Relaxed structures from a DFT study of the reaction H* + H* → H2(g) (recombinative desorption) at an adatom and the nearest rest atom (N-H and In-H) on H-covered InN(0001)-2×2 with N adatoms

They can include metastable forms and reference structures, such as a clean host or a free molecule. Learned potentials proposed many of the starting structures, and made any amorphous part.

A slab (B3F9H13In48N51), relaxed in r2SCAN+rVV10 with the first 45 atoms held:
124
Lattice="12.2549 0 0 -6.1275 10.6131 0 0 0 27.5" pbc="T T F"
F 3.507 1.156 6
F 9.5 2.459 6
F -0.753 3.46 6
F -2.62 4.693 6
F 3.373 5.997 6
F 5.375 6.998 6
F 3.507 8.231 6
F -2.754 9.535 6
F -0.753 10.536 6
B 4.085 0 6.457
B -2.042 3.538 6.457
B 4.085 7.075 6.457
H 10.213 0 6.987
H 1.021 1.769 6.987
H 7.149 1.769 6.987
H 4.085 3.538 6.987
H 1.021 5.307 6.987
H 7.149 5.307 6.987
H -2.043 7.075 6.987
H -5.106 8.844 6.987
H 1.021 8.844 6.987
N 4.085 0 7.997
N 10.213 0 7.997
N 1.021 1.769 7.997
N 7.149 1.769 7.997
N -2.042 3.538 7.997
N 4.085 3.538 7.997
N 1.021 5.307 7.997
N 7.149 5.307 7.997
N -2.043 7.075 7.997
N 4.085 7.075 7.997
N -5.106 8.844 7.997
N 1.021 8.844 7.997
In 2.042 0 8.685
In 8.17 0 8.685
In -1.021 1.769 8.685
In 5.106 1.769 8.685
In 2.042 3.538 8.685
In 8.17 3.538 8.685
In -1.021 5.307 8.685
In 5.106 5.307 8.685
In -4.085 7.075 8.685
In 2.042 7.075 8.685
In -1.021 8.844 8.685
In 5.106 8.844 8.685
N 8.174 0.015 10.835
N 5.115 1.777 10.831
N 2.048 3.547 10.845
N 8.166 3.522 10.845
N -1.019 5.318 10.831
N 5.097 5.302 10.842
N -4.074 7.087 10.835
N 2.043 7.064 10.842
N -1.033 8.833 10.845
N 5.107 8.847 10.832
N 11.225 1.76 10.859
N -4.089 10.601 10.859
In 4.102 0.014 11.539
In 1.021 1.768 11.534
In -2.039 3.56 11.539
In 7.148 5.306 11.506
In 1.021 8.843 11.506
In 7.131 1.77 11.58
In 4.103 3.526 11.563
In 1.002 5.317 11.563
In -2.033 7.061 11.58
In 4.091 7.085 11.554
In 7.125 8.834 11.565
In 4.088 10.588 11.565
N 7.152 5.31 13.626
N 1.022 8.849 13.626
N 4.125 0.04 13.714
N 1.021 1.769 13.694
N 7.106 1.773 13.742
N 4.123 3.516 13.721
N -2.028 3.592 13.714
N 0.983 5.329 13.721
N -2.018 7.041 13.742
N 4.102 7.105 13.719
N 7.098 8.82 13.731
N 4.089 10.558 13.731
In 11.192 1.768 14.293
In 2.065 3.577 14.315
In -4.065 10.576 14.293
In 8.155 3.564 14.36
In 5.136 5.319 14.38
In 8.166 7.044 14.37
In 2.039 7.108 14.38
In -0.991 8.845 14.36
In 2.017 10.594 14.37
In 5.1 1.784 14.592
In -1.006 5.309 14.592
In 5.095 8.824 14.594
N 11.224 1.757 16.454
N 2.037 3.528 16.456
N 8.156 3.588 16.474
N 5.195 5.317 16.483
N 8.162 7.023 16.482
N 2.007 7.157 16.483
N -0.97 8.857 16.474
N -4.09 10.599 16.454
N 2.002 10.58 16.482
In 1.02 1.767 16.754
N 5.091 1.791 16.916
N -0.994 5.304 16.916
N 5.101 8.835 16.919
In 10.105 0.113 17.323
In 7.309 1.784 17.3
In 10.125 3.42 17.323
In 7.158 5.306 17.316
In -2.11 7.222 17.3
In -4.954 8.807 17.323
In 1.016 8.852 17.317
In -2.1 10.478 17.323
In 4.008 3.734 17.411
In 1.23 5.338 17.41
In 3.979 6.891 17.394
N 9.209 1.773 18.556
N 3.06 5.3 18.622
N -3.069 8.862 18.556
H 7.253 5.298 19.07
H 0.962 8.93 19.07
H 9.193 1.775 19.575
H -3.059 8.848 19.575
